Relaxed structures: amorphous Fe60Co30B10

A learned potential made each cell by melting and quenching, and DFT then relaxed it at 0 K.

A cell of the glass, with its volume free (10 B, 30 Co and 60 Fe atoms), relaxed in r2SCAN:
100
Lattice="10.341 0 0 0 10.341 0 0 0 10.341" pbc="T T T"
B 0.633 3.242 0.015
B 5.364 3.808 0.046
Fe 4.68 7.243 0.047
Fe 2.359 6.332 0.059
Fe 6.885 7.966 0.056
B 8.985 8.441 0.102
Fe 7.812 10.262 0.575
Fe 8.893 6.342 0.658
Fe 9.019 3.908 0.842
Fe 2.602 3.628 1.002
Co 3.63 0.653 1.196
Fe 4.521 5.281 1.292
Fe 0.624 7.659 1.392
Fe 10.014 10.226 1.381
Fe 3.183 8.339 1.515
Fe 6.766 3.998 1.644
Fe 0.627 4.84 1.68
Co 0.656 2.214 1.865
Fe 4.709 2.837 1.87
Co 6.488 6.532 1.879
Co 5.701 8.956 1.885
Fe 8.377 1.946 2.118
Fe 8.251 8.132 2.183
Co 1.724 10.055 2.43
Co 2.498 6.038 2.474
Fe 5.554 0.747 2.712
Co 8.364 5.26 2.778
B 3.585 4.264 2.941
Co 7.842 10.31 3.004
Fe 2.745 1.829 3.274
Co 0.017 6.36 3.3
Fe 4.622 7.298 3.252
Co 10.076 8.823 3.335
Co 9.657 3.379 3.462
Co 5.662 4.979 3.522
Fe 3.775 9.725 3.461
Co 6.607 2.562 3.582
Fe 0.032 0.807 3.833
Co 1.728 4.068 3.803
Fe 1.934 7.976 3.872
Fe 7.836 6.866 4.406
Fe 4.417 3.165 4.546
Fe 6.101 9.001 4.496
B 6.719 0.736 4.597
Co 3.657 5.603 4.603
Co 8.484 1.787 4.869
Fe 7.41 4.319 4.874
Fe 8.576 9.518 4.99
Co 9.631 4.972 5.166
Fe 2.112 0.138 5.31
Fe 4.623 0.72 5.347
Co 9.957 7.515 5.286
B 0.344 9.439 5.336
B 2.847 2.125 5.375
Fe 0.795 2.56 5.383
Fe 1.508 5.95 5.45
Fe 3.748 8.392 5.428
Co 5.758 6.721 5.466
Fe 6.387 2.426 6.158
Fe 2.891 4.009 6.427
Co 5.277 4.582 6.411
Co 7.095 0.1 6.476
Fe 9.931 0.782 6.495
Co 7.498 7.929 6.529
Fe 1.593 8.105 6.604
Co 8.74 3.173 6.726
Fe 3.832 6.451 6.791
Fe 7.525 5.465 6.981
B 3.366 9.924 6.961
Fe 0.51 4.194 7.094
Co 5.215 8.974 7.078
Fe 9.532 8.873 7.22
Fe 9.891 6.345 7.26
Fe 2.84 1.678 7.431
B 4.368 3.073 7.617
Fe 5.365 1.069 7.919
Fe 1.411 10.099 7.913
Fe 1.923 5.946 7.974
Fe 5.893 6.875 8.18
Fe 8.003 1.443 8.27
Fe 0.268 2.161 8.325
Fe 6.248 3.522 8.384
Co 3.167 7.959 8.53
Fe 7.277 9.346 8.55
Co 8.383 7.055 8.813
Co 2.163 3.645 8.914
Fe 8.604 4.168 8.861
Fe 4.186 4.99 8.961
Fe 0.455 7.76 9.112
B 5.256 8.731 9.07
Fe 3.605 10.167 9.089
Fe 9.769 10.063 9.27
Fe 0.307 5.216 9.603
Fe 4.152 2.302 9.685
Co 6.677 5.394 9.958
Fe 1.685 1.326 10.137
Fe 5.617 0.097 10.268
Fe 9.386 1.838 10.275
Co 6.921 2.311 10.313
Co 1.761 9.294 10.3

A cell of the glass, with its volume free (10 B, 30 Co and 60 Fe atoms), relaxed in r2SCAN:
100
Lattice="10.3509 0 0 0 10.3509 0 0 0 10.3509" pbc="T T T"
Co 2.909 2.381 0.042
Co 7.845 8.319 0.084
Fe 9.972 9.476 0.164
Fe 1.651 0.438 0.276
Co 5.096 2.604 0.367
Fe 6.236 0.418 0.501
Co 3.789 7.684 0.473
Co 7.538 2.411 0.724
Co 10.157 6.664 0.721
Co 9.909 1.974 0.952
Co 1.115 4.14 0.962
Fe 8.932 4.349 1.083
Fe 1.543 8.385 1.071
Co 3.911 10.311 1.124
Co 8.234 0.054 1.659
Fe 6.315 4.178 1.739
Co 5.988 8.641 1.723
Co 2.306 6.022 1.785
Fe 4.932 6.155 1.845
Fe 7.573 6.392 1.845
Fe 1.899 2.094 2.071
Fe 3.746 3.792 2.058
Fe 9.086 8.215 2.214
Fe 0.066 0.175 2.482
Co 5.376 1.835 2.566
B 6.581 0.282 2.755
Fe 3.455 7.934 2.756
Fe 7.806 2.147 2.946
Fe 10.311 5.702 2.855
Co 2.329 10.028 2.863
B 3.526 1.198 3.202
Fe 10.055 3.033 3.195
Co 0.812 7.976 3.297
B 6.177 5.484 3.395
Fe 4.778 9.894 3.469
Fe 1.905 4.232 3.609
Fe 8.13 4.708 3.553
Co 7.405 9.096 3.73
B 2.061 6.464 3.816
Fe 5.664 7.423 3.903
Fe 4.043 5.581 3.981
Fe 5.955 3.528 4.19
B 9.465 9.064 4.214
Fe 1.453 1.769 4.308
Co 3.671 2.786 4.334
Fe 9.262 0.773 4.628
Co 8.955 7.101 4.632
Fe 1.014 9.779 4.756
Fe 6.643 1.099 5.002
B 0.676 6.758 4.963
Fe 10.23 4.645 5.105
Fe 2.884 8.139 5.081
Co 8.264 3.097 5.272
Fe 3.149 0.399 5.383
B 10.176 2.523 5.383
Fe 6.756 5.598 5.412
B 6.863 7.75 5.489
Co 5.489 9.325 5.58
Fe 2.265 5.612 5.695
Co 7.998 9.394 5.942
Fe 4.582 4.279 6.047
Co 4.594 6.899 6.185
Fe 2.32 3.121 6.428
Fe 10.227 8.634 6.37
Fe 0.699 1.017 6.499
Fe 4.706 1.612 6.652
B 1.899 9.601 6.818
Fe 6.566 3.123 6.889
Co 10.341 6.156 6.907
Fe 8.257 7.037 6.943
Fe 8.678 1.41 7.094
Co 10.314 3.44 7.18
Fe 8.283 4.685 7.256
Fe 2.068 7.462 7.291
Fe 4.005 9.361 7.293
B 1.394 4.971 7.505
Fe 6.465 0.044 7.607
Fe 6.265 7.939 7.61
Fe 3.385 5.221 7.779
Co 5.947 5.541 7.812
Fe 2.508 1.127 7.976
Co 8.417 9.052 8.287
Co 0.34 9.968 8.336
Co 4.413 3.21 8.386
Fe 4.161 7.197 8.617
Co 6.523 1.934 8.863
Fe 1.976 3.65 8.893
Fe 10.282 7.599 8.859
Co 0.393 1.889 9.065
Fe 8.694 3.15 9.127
Fe 4.415 0.778 9.191
Fe 10.314 4.905 9.188
Fe 2.456 9.045 9.183
Fe 8.274 6.113 9.341
Fe 8.422 0.661 9.559
Fe 6.581 4.28 9.607
Fe 1.968 6.298 9.645
Fe 5.336 9.02 9.572
Fe 4.064 4.915 10.186
Fe 6.034 6.707 10.156

A cell of the glass, with its volume free (10 B, 30 Co and 60 Fe atoms), relaxed in r2SCAN:
100
Lattice="10.3501 0 0 0 10.3501 0 0 0 10.3501" pbc="T T T"
Fe 0.45 4.112 0.19
Co 9.105 6.229 0.263
Fe 8.018 8.306 0.447
Co 9.695 10.021 0.409
B 2.312 7.856 0.747
Co 9.306 2.367 0.836
Fe 3.9 9.027 0.871
Fe 6.729 6.038 1.172
Fe 4.077 6.546 1.22
Fe 1.847 2.27 1.295
Fe 6.622 3.249 1.257
Fe 7.643 0.631 1.536
Fe 0.054 8.037 1.484
Co 1.693 9.914 1.578
Fe 4.144 2.694 1.683
Fe 8.727 4.523 1.806
Fe 5.267 0.627 1.938
Co 2.468 4.822 2.023
Fe 6.196 8.664 1.955
B 3.25 0.724 2.126
Co 0.273 5.792 2.214
Fe 10.072 0.822 2.51
Co 5.045 4.674 2.458
Fe 8.314 6.827 2.687
Fe 2.154 7.33 2.683
Fe 0.49 3.402 2.76
Co 8.642 9.151 2.821
Co 8.454 2.663 3.111
Co 3.573 9.309 3.301
Co 5.8 6.986 3.427
Fe 6.233 2.305 3.522
Fe 1.797 1.245 3.595
Fe 7.063 4.884 3.701
Co 0.756 9.283 3.716
Co 3.137 3.413 3.827
Fe 4.155 1.25 4.22
Fe 1.53 5.366 4.242
Fe 3.884 5.862 4.169
Fe 10.084 7.219 4.193
Fe 6.006 9.796 4.17
Co 9.584 4.694 4.257
Fe 8.205 0.691 4.393
B 1.257 3.345 4.71
B 9.236 9.115 4.797
Co 9.984 2.191 4.863
Fe 2.083 7.755 5.022
Fe 7.472 7.811 4.998
Co 5.139 3.731 5.141
Co 4.636 8.008 5.187
Co 2.451 9.969 5.308
Fe 7.769 3.373 5.551
Co 6.021 5.854 5.742
Fe 0.173 0.106 5.807
Fe 6.277 1.362 5.78
Fe 2.021 1.901 5.937
Fe 2.654 4.21 6.13
Fe 8.565 5.759 6.05
Co 0.768 6.13 6.317
Fe 8.09 9.803 6.444
Co 4.212 0.079 6.537
Co 3.248 6.402 6.53
Fe 0.135 3.763 6.596
Fe 9.756 7.971 6.629
Fe 4.223 2.393 6.876
Fe 5.993 8.955 6.926
B 3.822 8.337 7.001
Fe 8.548 1.701 7.138
Fe 1.77 8.542 7.299
B 0.517 1.746 7.369
B 8.533 3.975 7.508
Fe 6.4 3.221 7.657
Co 4.309 4.615 7.846
Fe 5.218 6.924 7.779
Fe 2.118 0.435 7.853
Fe 7.044 5.402 7.889
Fe 5.981 0.823 8.085
Fe 7.757 7.614 8.093
Fe 10.09 10.21 8.177
Co 1.818 5.096 8.268
B 1.013 6.971 8.288
B 3.955 1.082 8.431
Fe 9.723 5.598 8.382
Fe 2.272 2.787 8.463
Co 9.794 2.881 8.747
Co 4.088 9.339 8.736
Fe 7.846 9.892 8.945
Fe 3.248 7.02 9.123
Co 9.873 8.025 9.167
B 9.046 1.126 9.543
Co 7.298 1.989 9.639
Fe 4.845 2.597 9.612
Fe 1.59 9.097 9.672
Fe 0.819 1.253 9.824
Fe 8.05 4.272 9.769
Fe 5.454 5.124 9.779
Co 5.786 7.718 9.891
Fe 3.14 4.393 10.218
Co 5.906 10.083 10.233
Fe 3.257 0.818 10.313
Fe 1.243 6.365 10.341

A cell of the glass, with its volume free (10 B, 30 Co and 60 Fe atoms), relaxed in r2SCAN:
100
Lattice="10.3646 0 0 0 10.3646 0 0 0 10.3646" pbc="T T T"
Fe 4.178 1.266 0.145
Fe 1.211 8.16 0.071
Fe 9.44 6.809 0.262
B 7.386 7.704 0.511
Fe 3.583 8.146 0.522
Fe 7.176 5.51 0.612
Fe 0.097 4.613 0.65
Fe 8.495 3.207 0.804
Fe 4.915 4.01 0.767
Co 0.603 2.245 1.049
Co 9.096 0.869 1.082
Fe 6.354 1.552 1.145
Fe 2.715 3.173 1.126
Fe 2.128 0.206 1.33
Co 5.774 7.445 1.598
Fe 7.308 9.711 1.634
Fe 10.191 9.121 1.699
Fe 3.464 6.1 1.831
Co 0.912 6.466 1.942
B 5.52 5.551 2.106
Fe 4.703 9.751 2.072
Co 8.368 7.595 2.239
Co 6.755 3.821 2.371
Fe 4.297 2.013 2.529
Co 2.391 8.456 2.559
Fe 9.041 5.391 2.652
B 10.027 1.042 2.855
Fe 1.723 4.268 2.93
Fe 9.883 3.16 2.967
Fe 7.967 1.782 3.09
Co 1.622 1.852 3.205
Fe 4.295 4.42 3.38
Co 6.67 8.445 3.648
Fe 8.784 9.706 3.619
Fe 6.047 0.627 3.716
Fe 0.859 10.036 3.71
Co 3.28 0.205 3.792
Fe 4.707 7.049 3.772
Fe 0.148 7.628 3.833
Co 6.729 5.686 3.916
Fe 2.405 6.474 4.032
Co 5.844 2.982 4.47
Co 0.256 5.27 4.476
Fe 8.281 3.91 4.752
Co 8.388 7.192 4.765
Fe 4.824 9.248 4.816
Fe 3.343 2.408 4.88
Fe 9.522 1.327 4.996
Fe 2.274 8.727 5.033
B 7.38 1.713 5.12
Co 0.8 3.053 5.171
Co 2.75 4.66 5.44
Co 1.608 0.775 5.615
Fe 7.495 9.805 5.624
Fe 5.182 5.153 5.756
Fe 10.103 8.966 5.781
Fe 6.243 7.503 5.965
Fe 5.651 1.069 6.197
Fe 3.846 7.38 6.219
Co 1.538 6.812 6.35
B 1.01 4.746 6.437
Fe 9.726 6.094 6.433
Co 6.758 3.286 6.601
Fe 3.549 10.34 6.617
Fe 7.454 5.488 6.696
B 5.331 9.291 6.757
Co 4.408 3.129 6.889
Co 9.555 3.646 6.88
Fe 8.061 1.47 7.124
Co 8.345 7.729 7.195
Fe 0.191 1.367 7.338
Fe 1.964 3.058 7.36
Co 1.537 9.179 7.415
Fe 3.45 5.423 7.638
B 2.077 0.803 7.775
Fe 9.273 9.891 7.78
Fe 6.955 9.351 7.956
B 3.612 1.598 8.242
Co 5.208 0.275 8.426
Co 0.867 5.198 8.394
Fe 10.357 7.622 8.357
Fe 4.699 8.093 8.402
Fe 5.833 4.813 8.481
Co 2.505 7.301 8.643
Co 7.82 3.424 8.747
Fe 8.909 5.42 8.786
Co 5.614 2.413 8.944
Fe 6.947 7.01 8.981
Fe 9.963 2.692 9.208
Fe 3.523 3.615 9.21
Fe 2.991 9.862 9.265
Fe 7.694 0.934 9.516
Fe 1.946 1.747 9.549
Fe 0.339 0.017 9.681
B 1.45 3.684 9.739
Co 4.659 6.213 9.898
Fe 8.66 8.976 9.943
Fe 5.848 9.222 10.222
Co 2.294 5.577 10.291
B 6.648 3.433 10.362
